Relaxed structures: Ba2MgP2

One point defect at a time was put into Ba2MgP2: P vacancy (8-fold site); Ba vacancy (9-fold site). The perfect cell has 30 atoms. Its lattice was held, and the atoms relaxed.

Ba2MgP2 (Cmc21), relaxed in r2SCAN+D3(BJ)-ATM:
{"group": "Cmc2_1", "cell": {"a": 4.463, "b": 16.887, "c": 8.007}, "sites": [["Ba", "4a", 0, 0.0447, 0.9959], ["Ba", "4a", 0, 0.2033, 0.6679], ["Mg", "4a", 0, 0.4076, 0.8561], ["P", "4a", 0, 0.1673, 0.2865], ["P", "4a", 0, 0.4458, 0.1894]]}

A neutral P vacancy (8-fold site) in Ba2MgP2 (Cmc21), 30-atom cell, spin-polarized, relaxed in r2SCAN:
29
Lattice="4.483 0 -8.0519 -6.7245 8.4882 0 6.7245 8.4882 0" pbc="T T T"
Ba 6.739 7.75 -7.989
Ba 2.208 7.774 -8.004
Mg 0 10.246 -7.083
Mg 4.472 10.055 -6.881
Mg 8.975 10.069 -6.896
P 4.483 2.842 -6.367
P 2.24 11.322 -6.352
P 6.722 11.313 -6.315
P 9.037 7.554 -5.566
P 4.418 7.55 -5.542
Ba 6.727 5.052 -5.401
Ba 2.287 4.931 -5.283
Ba 4.433 13.427 -5.295
Ba -2.151 9.196 -4.036
Ba 2.159 9.196 -4.012
Ba 6.727 9.207 -4.007
Mg 2.261 15.425 -2.872
Mg 4.468 6.936 -2.842
Mg -0.001 6.856 -2.703
P 0.015 14.182 -2.341
P -2.278 5.665 -2.247
P 2.267 5.655 -2.237
P -4.462 9.459 -1.609
P -0.007 9.373 -1.498
P 4.469 9.41 -1.546
Ba -0.03 3.458 -1.385
Ba -2.193 11.957 -1.382
Ba 2.22 11.936 -1.333
Ba 0.009 16.263 -0.016

A neutral P vacancy (8-fold site) in Ba2MgP2 (Cmc21), 30-atom cell, spin-polarized, relaxed in PBEsol:
29
Lattice="4.4265 0 -7.947 -6.6398 8.3695 0 6.6398 8.3695 0" pbc="T T T"
Ba 2.214 7.64 -7.918
Ba 6.65 7.62 -7.9
Mg -0.004 10.075 -6.96
Mg 4.425 9.926 -6.796
Mg 8.857 9.934 -6.8
P 4.433 2.816 -6.263
P 2.205 11.172 -6.249
P 6.639 11.211 -6.223
P 4.379 7.439 -5.484
P 8.909 7.442 -5.497
Ba 6.642 4.977 -5.319
Ba 2.278 4.87 -5.235
Ba 4.357 13.246 -5.242
Ba 6.643 9.103 -3.96
Ba -2.186 9.113 -3.949
Ba 2.19 9.109 -3.935
Mg 4.423 6.824 -2.817
Mg 2.219 15.195 -2.827
Mg -0.001 6.778 -2.715
P 0.01 13.939 -2.289
P -2.238 5.564 -2.237
P 2.23 5.561 -2.235
P -4.416 9.301 -1.557
P -0.007 9.259 -1.504
P 4.42 9.283 -1.527
Ba -0.017 3.403 -1.369
Ba -2.183 11.789 -1.351
Ba 2.197 11.769 -1.315
Ba -0.018 16.008 -0.02

A neutral P vacancy (8-fold site) in Ba2MgP2 (Cmc21), 30-atom cell, spin-polarized, relaxed in r2SCAN+D3(BJ)-ATM:
29
Lattice="4.4631 0 -8.0072 -6.6947 8.4435 0 6.6947 8.4435 0" pbc="T T T"
Ba 2.194 7.72 -7.948
Ba 6.708 7.697 -7.938
Mg 0 10.193 -7.042
Mg 8.934 10.015 -6.859
Mg 4.452 10.001 -6.843
P 4.462 2.834 -6.33
P 2.231 11.27 -6.315
P 6.692 11.263 -6.283
P 4.401 7.513 -5.51
P 8.995 7.518 -5.534
Ba 6.697 5.027 -5.377
Ba 2.274 4.912 -5.264
Ba 4.416 13.364 -5.276
Ba -2.14 9.157 -4.009
Ba 2.148 9.155 -3.985
Ba 6.696 9.17 -3.979
Mg 2.25 15.347 -2.856
Mg 4.45 6.901 -2.825
Mg -0.002 6.821 -2.694
P 0.016 14.1 -2.325
P -2.268 5.629 -2.235
P 2.256 5.619 -2.226
P -4.441 9.405 -1.597
P -0.009 9.319 -1.489
P 4.45 9.356 -1.535
Ba -0.03 3.438 -1.385
Ba -2.184 11.892 -1.383
Ba 2.21 11.869 -1.338
Ba 0.014 16.166 -0.003

A neutral Ba vacancy (9-fold site) in Ba2MgP2 (Cmc21), 30-atom cell, spin-polarized, relaxed in r2SCAN:
29
Lattice="4.483 0 -8.0519 -6.7245 8.4882 0 6.7245 8.4882 0" pbc="T T T"
Ba 2.305 7.673 -8.028
Ba 6.681 7.681 -8.006
Ba 4.469 16.286 -8.011
Mg 0.048 10.025 -6.937
Mg 8.895 10.035 -6.903
Mg 4.5 10.08 -6.89
P 4.487 2.684 -6.4
P 6.725 11.372 -6.373
P 2.228 11.314 -6.304
P 0.02 7.506 -5.591
P 4.551 7.634 -5.51
P 8.872 7.631 -5.518
Ba 2.276 5.023 -5.409
Ba 4.457 13.527 -5.439
Ba 6.724 5.042 -5.323
Ba -2.2 9.135 -3.989
Ba 2.202 9.168 -3.979
Ba 6.72 9.629 -3.757
Mg 0.018 6.714 -2.889
Mg 4.555 6.95 -2.877
Mg 2.154 15.443 -2.883
P 2.335 5.725 -2.405
P -2.321 5.764 -2.431
P -0.008 14.121 -2.254
P -4.377 9.317 -1.494
P 4.372 9.331 -1.49
P 0.002 9.421 -1.511
Ba 2.339 11.978 -1.384
Ba -2.337 11.961 -1.33

A neutral Ba vacancy (9-fold site) in Ba2MgP2 (Cmc21), 30-atom cell, spin-polarized, relaxed in PBEsol (doubtful):
29
Lattice="4.4265 0 -7.947 -6.6398 8.3695 0 6.6398 8.3695 0" pbc="T T T"
Ba 2.26 7.558 -7.913
Ba 6.617 7.574 -7.895
Ba 4.409 16.052 -7.918
Mg -0.003 9.928 -6.851
Mg 4.442 9.938 -6.807
Mg 8.837 9.944 -6.817
P 6.643 11.233 -6.295
P 4.43 2.734 -6.198
P 2.199 11.17 -6.235
P 0.016 7.388 -5.535
P 8.766 7.506 -5.458
P 4.507 7.533 -5.44
Ba 4.396 13.328 -5.383
Ba 2.271 4.927 -5.33
Ba 6.614 4.933 -5.252
Ba -2.17 8.999 -3.929
Ba 2.171 9.048 -3.936
Ba 6.643 9.498 -3.719
Mg 0.019 6.633 -2.841
Mg 4.504 6.86 -2.836
Mg 2.113 15.218 -2.842
P -2.296 5.648 -2.395
P 2.308 5.631 -2.355
P -0.013 13.885 -2.203
P -4.324 9.183 -1.496
P 4.32 9.219 -1.498
P 0.008 9.272 -1.507
Ba 2.304 11.799 -1.375
Ba -2.314 11.781 -1.349

A neutral Ba vacancy (9-fold site) in Ba2MgP2 (Cmc21), 30-atom cell, spin-polarized, relaxed in r2SCAN+D3(BJ)-ATM:
29
Lattice="4.4631 0 -8.0072 -6.6947 8.4435 0 6.6947 8.4435 0" pbc="T T T"
Ba 2.297 7.623 -7.978
Ba 6.652 7.623 -7.955
Ba 4.449 16.192 -7.96
Mg 0.048 9.971 -6.898
Mg 8.853 9.983 -6.866
Mg 4.483 10.025 -6.85
P 4.467 2.684 -6.385
P 2.219 11.26 -6.265
P 6.694 11.32 -6.339
P 0.019 7.472 -5.558
P 4.533 7.599 -5.475
P 8.831 7.594 -5.484
Ba 2.27 4.998 -5.393
Ba 4.435 13.46 -5.417
Ba 6.691 5.011 -5.3
Ba -2.192 9.109 -3.968
Ba 2.194 9.128 -3.952
Ba 6.69 9.608 -3.718
Mg 0.018 6.684 -2.874
Mg 4.537 6.91 -2.861
Mg 2.144 15.362 -2.869
P -2.307 5.72 -2.413
P 2.322 5.678 -2.393
P -0.008 14.035 -2.239
P -4.358 9.266 -1.484
P 4.35 9.276 -1.479
P 0.005 9.364 -1.504
Ba 2.327 11.911 -1.386
Ba -2.326 11.895 -1.326
